Relaxed structures from a DFT study of Al(CH3CH(CH2)CH3)2(CH3) adsorbed on Al-terminated γ-TiAl(110)

They can include metastable forms and reference structures, such as a clean host or a free molecule. Learned potentials proposed many of the starting structures, and made any amorphous part.

A slab (Al65C9H21Ti48), relaxed in rev-vdW-DF2 with the first 64 atoms held:
143
Lattice="13.8647 0 0 -4.3372 13.1689 0 0 0 27.5" pbc="T T F"
Al 5.795 0.823 6
Al 12.727 0.823 6
Al 3.519 2.469 6
Al 10.452 2.469 6
Al 1.244 4.115 6
Al 8.177 4.115 6
Al -1.031 5.761 6
Al 5.901 5.761 6
Al 3.626 7.407 6
Al 10.559 7.407 6
Al 1.351 9.054 6
Al 8.283 9.054 6
Al -0.924 10.7 6
Al 6.008 10.7 6
Al -3.2 12.346 6
Al 3.733 12.346 6
Ti 3.466 0 7.404
Ti 10.399 0 7.404
Ti 1.191 1.646 7.404
Ti 8.123 1.646 7.404
Ti -1.084 3.292 7.404
Ti 5.848 3.292 7.404
Ti 3.573 4.938 7.404
Ti 10.505 4.938 7.404
Ti 1.298 6.584 7.404
Ti 8.23 6.584 7.404
Ti -0.978 8.23 7.404
Ti 5.955 8.23 7.404
Ti -3.253 9.877 7.404
Ti 3.679 9.877 7.404
Ti 1.404 11.523 7.404
Ti 8.337 11.523 7.404
Al 5.795 0.823 8.808
Al 12.727 0.823 8.808
Al 3.519 2.469 8.808
Al 10.452 2.469 8.808
Al 1.244 4.115 8.808
Al 8.177 4.115 8.808
Al -1.031 5.761 8.808
Al 5.901 5.761 8.808
Al 3.626 7.407 8.808
Al 10.559 7.407 8.808
Al 1.351 9.054 8.808
Al 8.283 9.054 8.808
Al -0.924 10.7 8.808
Al 6.008 10.7 8.808
Al -3.2 12.346 8.808
Al 3.733 12.346 8.808
Ti 3.466 0 10.212
Ti 10.399 0 10.212
Ti 1.191 1.646 10.212
Ti 8.123 1.646 10.212
Ti -1.084 3.292 10.212
Ti 5.848 3.292 10.212
Ti 3.573 4.938 10.212
Ti 10.505 4.938 10.212
Ti 1.298 6.584 10.212
Ti 8.23 6.584 10.212
Ti -0.978 8.23 10.212
Ti 5.955 8.23 10.212
Ti -3.253 9.877 10.212
Ti 3.679 9.877 10.212
Ti 1.404 11.523 10.212
Ti 8.337 11.523 10.212
Al 5.786 0.825 11.634
Al 12.721 0.82 11.614
Al 3.511 2.462 11.641
Al 10.444 2.474 11.624
Al 1.247 4.104 11.634
Al 8.169 4.124 11.632
Al -1.026 5.754 11.622
Al 5.903 5.772 11.642
Al 3.639 7.409 11.638
Al 10.562 7.414 11.624
Al 1.36 9.053 11.629
Al 8.297 9.062 11.633
Al -0.926 10.694 11.628
Al 6.013 10.704 11.624
Al -3.2 12.329 11.635
Al 3.727 12.35 11.628
Ti 10.387 0.009 13.025
Ti 8.107 1.66 13.046
Ti 12.775 3.281 13.033
Ti 10.499 4.941 13.04
Ti 1.31 6.573 13.047
Ti -0.96 8.217 13.022
Ti 3.693 9.884 13.045
Ti 1.404 11.526 13.049
Ti 8.344 11.522 13.039
Ti 1.167 1.594 13.07
Ti 5.834 3.301 13.063
Ti 3.576 4.931 13.065
Ti 8.236 6.616 13.061
Ti 5.997 8.27 13.079
Ti -3.247 9.873 13.103
Ti -0.893 13.149 13.067
Al 12.688 0.83 14.326
Al -1.027 5.741 14.337
Al 10.574 7.388 14.329
Al -0.907 10.685 14.346
Al 6.012 10.737 14.348
Al 5.78 0.823 14.368
Al 3.499 2.448 14.378
Al 10.438 2.476 14.352
Al 1.239 4.092 14.362
Al 8.171 4.134 14.367
Al 5.91 5.784 14.38
Al 3.643 7.415 14.367
Al 1.365 9.05 14.353
Al 3.729 12.357 14.358
Al 8.313 9.087 14.513
Al -3.204 12.346 14.545
Al 10.33 10.147 16.061
H -1.082 8.005 16.248
H 1.176 0.084 16.54
H 7.966 8.498 16.456
C -3.607 12.253 16.712
H 5.764 9.209 16.928
C 8.557 9.335 16.91
H 9.202 12.444 16.958
H -1.231 10.405 17.12
H 7.357 11.146 17.06
H 10.659 7.077 17.173
C -1.353 8.256 17.296
C -2.015 9.635 17.289
H 9.142 8.741 17.642
H -3.072 11.923 17.618
H 0.658 8.999 17.713
C 7.556 10.238 17.667
H -1.813 6.177 17.804
C -2.3 7.166 17.8
C 6.215 9.525 17.884
H 0.448 7.261 18.051
C -0.048 8.245 18.099
H -2.396 9.852 18.312
H 5.494 10.177 18.4
H 6.36 8.62 18.498
H 11.231 7.382 18.83
H 9.097 11.18 18.928
C 8.124 10.68 19.02
H -0.238 8.481 19.159
H 7.436 11.373 19.526
H 8.26 9.803 19.674

A slab (Al65C9H21Ti48), relaxed in rev-vdW-DF2 with the first 64 atoms held:
143
Lattice="13.8647 0 0 -4.3372 13.1689 0 0 0 27.5" pbc="T T F"
Al 5.795 0.823 6
Al 12.727 0.823 6
Al 3.519 2.469 6
Al 10.452 2.469 6
Al 1.244 4.115 6
Al 8.177 4.115 6
Al -1.031 5.761 6
Al 5.901 5.761 6
Al 3.626 7.407 6
Al 10.559 7.407 6
Al 1.351 9.054 6
Al 8.283 9.054 6
Al -0.924 10.7 6
Al 6.008 10.7 6
Al -3.2 12.346 6
Al 3.733 12.346 6
Ti 3.466 0 7.404
Ti 10.399 0 7.404
Ti 1.191 1.646 7.404
Ti 8.123 1.646 7.404
Ti -1.084 3.292 7.404
Ti 5.848 3.292 7.404
Ti 3.573 4.938 7.404
Ti 10.505 4.938 7.404
Ti 1.298 6.584 7.404
Ti 8.23 6.584 7.404
Ti -0.978 8.23 7.404
Ti 5.955 8.23 7.404
Ti -3.253 9.877 7.404
Ti 3.679 9.877 7.404
Ti 1.404 11.523 7.404
Ti 8.337 11.523 7.404
Al 5.795 0.823 8.808
Al 12.727 0.823 8.808
Al 3.519 2.469 8.808
Al 10.452 2.469 8.808
Al 1.244 4.115 8.808
Al 8.177 4.115 8.808
Al -1.031 5.761 8.808
Al 5.901 5.761 8.808
Al 3.626 7.407 8.808
Al 10.559 7.407 8.808
Al 1.351 9.054 8.808
Al 8.283 9.054 8.808
Al -0.924 10.7 8.808
Al 6.008 10.7 8.808
Al -3.2 12.346 8.808
Al 3.733 12.346 8.808
Ti 3.466 0 10.212
Ti 10.399 0 10.212
Ti 1.191 1.646 10.212
Ti 8.123 1.646 10.212
Ti -1.084 3.292 10.212
Ti 5.848 3.292 10.212
Ti 3.573 4.938 10.212
Ti 10.505 4.938 10.212
Ti 1.298 6.584 10.212
Ti 8.23 6.584 10.212
Ti -0.978 8.23 10.212
Ti 5.955 8.23 10.212
Ti -3.253 9.877 10.212
Ti 3.679 9.877 10.212
Ti 1.404 11.523 10.212
Ti 8.337 11.523 10.212
Al 5.796 0.818 11.629
Al 12.724 0.822 11.633
Al 3.518 2.475 11.629
Al 10.453 2.466 11.633
Al 1.248 4.131 11.638
Al 8.181 4.111 11.63
Al -1.016 5.77 11.632
Al 5.907 5.755 11.615
Al 3.618 7.404 11.633
Al 10.565 7.408 11.628
Al 1.35 9.045 11.639
Al 8.279 9.054 11.629
Al -0.931 10.703 11.619
Al 6.004 10.695 11.632
Al -3.205 12.349 11.63
Al 3.728 12.34 11.634
Ti 3.465 0.014 13.036
Ti 5.849 3.277 13.04
Ti 3.58 4.948 13.043
Ti 10.519 4.941 13.046
Ti 8.242 6.59 13.036
Ti 10.601 9.873 13.04
Ti 8.126 1.635 13.055
Ti 1.189 1.659 13.051
Ti -1.083 3.292 13.052
Ti 1.33 6.632 13.149
Ti -0.972 8.237 13.052
Ti 5.942 8.213 13.052
Ti 3.672 9.864 13.053
Ti 1.39 11.502 13.054
Ti 8.325 11.521 13.054
Ti 6.052 13.157 13.06
Al 5.935 5.735 14.315
Al -0.956 10.726 14.326
Al 5.792 0.81 14.36
Al 12.724 0.825 14.371
Al 3.521 2.477 14.363
Al 10.457 2.472 14.373
Al 1.252 4.122 14.355
Al 8.188 4.111 14.358
Al -1.022 5.767 14.353
Al 10.563 7.409 14.356
Al 8.275 9.048 14.36
Al 5.994 10.68 14.371
Al 3.716 12.322 14.374
Al -3.208 12.352 14.357
Al 3.68 7.428 14.484
Al 1.349 9.133 14.539
Al 1.605 7.042 16.106
H 4.583 6.919 16.337
H -1.158 5.325 16.497
C 1.104 9.086 16.732
H 1.531 10.101 16.652
C 3.594 6.894 16.848
H 0.02 9.193 16.888
H 3.486 5.806 17.045
H -1.478 7.685 17.172
H 3.813 9.632 17.19
H 1.217 4.905 17.363
H 5.43 8.943 17.414
C -0.81 5.631 17.521
C 0.699 5.881 17.468
H 1.53 8.717 17.682
C -1.608 6.875 17.906
C 4.436 9.046 17.882
H 11.18 6.652 17.968
H -0.648 3.53 18.091
C 3.845 7.663 18.163
H 11.614 4.244 18.412
C -1.167 4.443 18.42
H 1.024 6.268 18.456
H 5.748 6.696 18.593
H 2.891 7.793 18.709
H 4.559 9.624 18.811
H -1.283 7.253 18.889
C 4.774 6.861 19.083
H 4.346 5.876 19.322
H -0.865 4.648 19.46
H 4.956 7.395 20.029

A slab (Al65C9H21Ti48), relaxed in rev-vdW-DF2 with the first 64 atoms held:
143
Lattice="13.8647 0 0 -4.3372 13.1689 0 0 0 27.5" pbc="T T F"
Al 5.795 0.823 6
Al 12.727 0.823 6
Al 3.519 2.469 6
Al 10.452 2.469 6
Al 1.244 4.115 6
Al 8.177 4.115 6
Al -1.031 5.761 6
Al 5.901 5.761 6
Al 3.626 7.407 6
Al 10.559 7.407 6
Al 1.351 9.054 6
Al 8.283 9.054 6
Al -0.924 10.7 6
Al 6.008 10.7 6
Al -3.2 12.346 6
Al 3.733 12.346 6
Ti 3.466 0 7.404
Ti 10.399 0 7.404
Ti 1.191 1.646 7.404
Ti 8.123 1.646 7.404
Ti -1.084 3.292 7.404
Ti 5.848 3.292 7.404
Ti 3.573 4.938 7.404
Ti 10.505 4.938 7.404
Ti 1.298 6.584 7.404
Ti 8.23 6.584 7.404
Ti -0.978 8.23 7.404
Ti 5.955 8.23 7.404
Ti -3.253 9.877 7.404
Ti 3.679 9.877 7.404
Ti 1.404 11.523 7.404
Ti 8.337 11.523 7.404
Al 5.795 0.823 8.808
Al 12.727 0.823 8.808
Al 3.519 2.469 8.808
Al 10.452 2.469 8.808
Al 1.244 4.115 8.808
Al 8.177 4.115 8.808
Al -1.031 5.761 8.808
Al 5.901 5.761 8.808
Al 3.626 7.407 8.808
Al 10.559 7.407 8.808
Al 1.351 9.054 8.808
Al 8.283 9.054 8.808
Al -0.924 10.7 8.808
Al 6.008 10.7 8.808
Al -3.2 12.346 8.808
Al 3.733 12.346 8.808
Ti 3.466 0 10.212
Ti 10.399 0 10.212
Ti 1.191 1.646 10.212
Ti 8.123 1.646 10.212
Ti -1.084 3.292 10.212
Ti 5.848 3.292 10.212
Ti 3.573 4.938 10.212
Ti 10.505 4.938 10.212
Ti 1.298 6.584 10.212
Ti 8.23 6.584 10.212
Ti -0.978 8.23 10.212
Ti 5.955 8.23 10.212
Ti -3.253 9.877 10.212
Ti 3.679 9.877 10.212
Ti 1.404 11.523 10.212
Ti 8.337 11.523 10.212
Al 5.792 0.814 11.635
Al 12.719 0.828 11.618
Al 3.518 2.464 11.631
Al 10.447 2.473 11.632
Al 1.246 4.113 11.627
Al 8.175 4.113 11.635
Al -1.032 5.769 11.629
Al 5.904 5.755 11.633
Al 3.631 7.402 11.628
Al 10.563 7.425 11.633
Al 1.357 9.048 11.616
Al 8.295 9.064 11.634
Al -0.935 10.698 11.637
Al 6.013 10.699 11.632
Al -3.203 12.34 11.632
Al 3.726 12.343 11.632
Ti 1.182 1.641 13.043
Ti -1.083 3.312 13.039
Ti 1.302 6.572 13.036
Ti -0.969 8.244 13.036
Ti 5.965 8.226 13.045
Ti 3.688 9.876 13.036
Ti 6.048 13.163 13.045
Ti 8.112 1.641 13.058
Ti 5.842 3.275 13.061
Ti 3.578 4.925 13.052
Ti 10.507 4.957 13.054
Ti 8.236 6.585 13.051
Ti -3.232 9.93 13.141
Ti 1.38 11.495 13.061
Ti 8.34 11.533 13.06
Ti -0.878 13.156 13.051
Al 12.696 0.851 14.319
Al 10.575 7.426 14.35
Al 1.383 9.025 14.324
Al 5.777 0.795 14.376
Al 3.506 2.448 14.37
Al 10.445 2.477 14.359
Al 1.244 4.108 14.36
Al 8.177 4.117 14.372
Al -1.025 5.778 14.363
Al 5.909 5.759 14.372
Al 3.637 7.398 14.357
Al 8.284 9.056 14.352
Al 6.008 10.694 14.364
Al 3.719 12.334 14.361
Al -0.879 10.703 14.547
Al -3.186 12.429 14.463
Al -2.994 10.371 16.107
H 0.603 0.073 16.338
H 8.381 8.348 16.523
C -0.885 10.328 16.722
H 0.057 10.903 16.662
H -0.617 9.267 16.843
C -3.604 12.259 16.848
H 9.21 11.958 17.022
H 10.878 8.112 17.225
H -0.985 13.052 17.229
C 10.244 9 17.43
H 2.337 1.31 17.499
C 8.782 8.551 17.55
H 7.843 10.532 17.561
H -1.314 10.676 17.678
H 9.237 6.431 17.796
C 2.646 0.345 17.935
C 7.881 9.618 18.172
C -2.922 12.637 18.183
H 7.604 6.887 18.349
C 8.653 7.22 18.296
H 6.849 9.25 18.278
H 10.581 9.357 18.426
H 0.058 1.113 18.625
H -2.603 11.72 18.714
H 3.182 0.556 18.873
C 0.422 0.189 19.103
H 8.247 9.895 19.175
H 9.033 7.319 19.327
H 9.077 12.725 19.322
H 0.894 0.466 20.059

A slab (Al65C9H21Ti48), relaxed in rev-vdW-DF2 with the first 64 atoms held:
143
Lattice="13.8647 0 0 -4.3372 13.1689 0 0 0 27.5" pbc="T T F"
Al 5.795 0.823 6
Al 12.727 0.823 6
Al 3.519 2.469 6
Al 10.452 2.469 6
Al 1.244 4.115 6
Al 8.177 4.115 6
Al -1.031 5.761 6
Al 5.901 5.761 6
Al 3.626 7.407 6
Al 10.559 7.407 6
Al 1.351 9.054 6
Al 8.283 9.054 6
Al -0.924 10.7 6
Al 6.008 10.7 6
Al -3.2 12.346 6
Al 3.733 12.346 6
Ti 3.466 0 7.404
Ti 10.399 0 7.404
Ti 1.191 1.646 7.404
Ti 8.123 1.646 7.404
Ti -1.084 3.292 7.404
Ti 5.848 3.292 7.404
Ti 3.573 4.938 7.404
Ti 10.505 4.938 7.404
Ti 1.298 6.584 7.404
Ti 8.23 6.584 7.404
Ti -0.978 8.23 7.404
Ti 5.955 8.23 7.404
Ti -3.253 9.877 7.404
Ti 3.679 9.877 7.404
Ti 1.404 11.523 7.404
Ti 8.337 11.523 7.404
Al 5.795 0.823 8.808
Al 12.727 0.823 8.808
Al 3.519 2.469 8.808
Al 10.452 2.469 8.808
Al 1.244 4.115 8.808
Al 8.177 4.115 8.808
Al -1.031 5.761 8.808
Al 5.901 5.761 8.808
Al 3.626 7.407 8.808
Al 10.559 7.407 8.808
Al 1.351 9.054 8.808
Al 8.283 9.054 8.808
Al -0.924 10.7 8.808
Al 6.008 10.7 8.808
Al -3.2 12.346 8.808
Al 3.733 12.346 8.808
Ti 3.466 0 10.212
Ti 10.399 0 10.212
Ti 1.191 1.646 10.212
Ti 8.123 1.646 10.212
Ti -1.084 3.292 10.212
Ti 5.848 3.292 10.212
Ti 3.573 4.938 10.212
Ti 10.505 4.938 10.212
Ti 1.298 6.584 10.212
Ti 8.23 6.584 10.212
Ti -0.978 8.23 10.212
Ti 5.955 8.23 10.212
Ti -3.253 9.877 10.212
Ti 3.679 9.877 10.212
Ti 1.404 11.523 10.212
Ti 8.337 11.523 10.212
Al 5.807 0.824 11.636
Al 12.727 0.829 11.624
Al 3.523 2.467 11.629
Al 10.464 2.475 11.639
Al 1.237 4.108 11.631
Al 8.176 4.121 11.616
Al -1.032 5.743 11.631
Al 5.895 5.766 11.627
Al 3.619 7.411 11.633
Al 10.556 7.403 11.62
Al 1.345 9.048 11.64
Al 8.278 9.058 11.625
Al -0.92 10.688 11.635
Al 6.003 10.709 11.633
Al -3.194 12.338 11.62
Al 3.736 12.358 11.642
Ti 1.199 1.63 13.022
Ti 5.85 3.294 13.038
Ti 3.568 4.942 13.045
Ti 10.511 4.937 13.037
Ti 8.223 6.595 13.028
Ti 5.943 8.246 13.047
Ti 10.611 9.864 13.039
Ti 8.334 11.524 13.037
Ti -0.857 13.16 13.045
Ti 10.405 0.03 13.067
Ti 8.167 1.69 13.084
Ti 12.77 3.277 13.117
Ti 1.28 6.571 13.062
Ti -0.995 8.181 13.073
Ti 3.672 9.89 13.063
Ti 1.41 11.518 13.064
Al 12.741 0.805 14.344
Al 1.262 4.1 14.341
Al 8.152 4.15 14.324
Al 10.53 7.401 14.341
Al -3.19 12.331 14.332
Al 5.812 0.832 14.363
Al 3.521 2.464 14.356
Al 5.892 5.773 14.352
Al 3.615 7.409 14.368
Al 1.338 9.04 14.379
Al 8.276 9.061 14.355
Al -0.925 10.68 14.364
Al 6.009 10.719 14.37
Al 3.743 12.371 14.38
Al -1.027 5.728 14.47
Al 10.441 2.474 14.592
Al 12.421 3.51 16.096
H -1.336 6.406 16.389
H 12.989 0.416 16.534
C 10.373 2.936 16.75
H 9.783 2.006 16.832
H 9.677 3.786 16.805
H 0.763 2.523 16.861
C -1.531 5.439 16.921
H 1.579 0.32 16.992
H 11.247 5.526 17.122
C -0.252 2.382 17.281
H 0.996 6.56 17.304
H 1.157 4.797 17.445
C 13.386 0.873 17.482
H 10.956 2.939 17.691
C 0.832 0.142 17.784
H -3.656 12.223 17.883
C 0.775 5.695 17.953
C -0.727 5.607 18.23
H 11.354 0.955 18.324
H -0.219 2.851 18.283
H -1.03 7.758 18.393
C 12.347 0.549 18.558
H 1.263 0.516 18.728
H 7.901 12.63 18.681
H -0.913 4.728 18.874
H 1.345 5.819 18.887
C -1.201 6.849 18.993
H 11.588 6.793 19.219
H 12.664 0.968 19.528
H -0.658 6.966 19.944
